Relaxed crystal structures

RbO2 (I4/mmm), relaxed in PBE:
{"group": "I4/mmm", "cell": {"a": 4.195, "c": 7.046}, "sites": [["Rb", "2a", 0, 0, 0], ["O", "4e", 0, 0, 0.4046]]}

Rb2MnCrO4 (I-4), relaxed in PBE:
{"group": "I-4", "cell": {"a": 5.919, "c": 7.989}, "sites": [["Mn", "2a", 0, 0, 0], ["Cr", "2c", 0, 0.5, 0.25], ["Rb", "2b", 0, 0, 0.5], ["Rb", "2d", 0, 0.5, 0.75], ["O", "8g", 0.1039, 0.2713, 0.1268]]}

Rb2ZnFeO4 (I-4), relaxed in PBE:
{"group": "I-4", "cell": {"a": 6.016, "c": 7.398}, "sites": [["Fe", "2a", 0, 0, 0], ["Zn", "2c", 0, 0.5, 0.25], ["Rb", "2b", 0, 0, 0.5], ["Rb", "2d", 0, 0.5, 0.75], ["O", "8g", 0.1121, 0.2438, 0.1085]]}

Rb2MnGaO4 (I-4), relaxed in PBE:
{"group": "I-4", "cell": {"a": 6.035, "c": 7.311}, "sites": [["Mn", "2a", 0, 0, 0], ["Ga", "2c", 0, 0.5, 0.25], ["Rb", "2b", 0, 0, 0.5], ["Rb", "2d", 0, 0.5, 0.75], ["O", "8g", 0.1086, 0.2637, 0.1074]]}

Rb3FeO4 (P-42c), relaxed in PBE:
{"group": "P-42c", "cell": {"a": 6.823, "c": 7.435}, "sites": [["Fe", "2b", 0.5, 0, 0.25], ["Rb", "2d", 0, 0.5, 0.25], ["Rb", "2e", 0, 0, 0], ["Rb", "2f", 0.5, 0.5, 0], ["O", "8n", 0.6596, 0.1454, 0.3718]]}

Rb2CuFeO4 (I-4), relaxed in PBE:
{"group": "I-4", "cell": {"a": 5.981, "c": 7.549}, "sites": [["Fe", "2a", 0, 0, 0], ["Cu", "2c", 0, 0.5, 0.25], ["Rb", "2b", 0, 0, 0.5], ["Rb", "2d", 0, 0.5, 0.75], ["O", "8g", 0.0968, 0.2302, 0.1258]]}

Rb2CuMnO4 (I-4), relaxed in PBE:
{"group": "I-4", "cell": {"a": 5.972, "c": 7.539}, "sites": [["Mn", "2a", 0, 0, 0], ["Cu", "2c", 0, 0.5, 0.25], ["Rb", "2b", 0, 0, 0.5], ["Rb", "2d", 0, 0.5, 0.75], ["O", "8g", 0.1008, 0.2186, 0.1287]]}

Rb2NiFeO4 (I-4), relaxed in PBE:
{"group": "I-4", "cell": {"a": 5.818, "c": 7.999}, "sites": [["Fe", "2a", 0, 0, 0], ["Ni", "2c", 0, 0.5, 0.25], ["Rb", "2b", 0, 0, 0.5], ["Rb", "2d", 0, 0.5, 0.75], ["O", "8g", 0.0937, 0.2446, 0.1245]]}
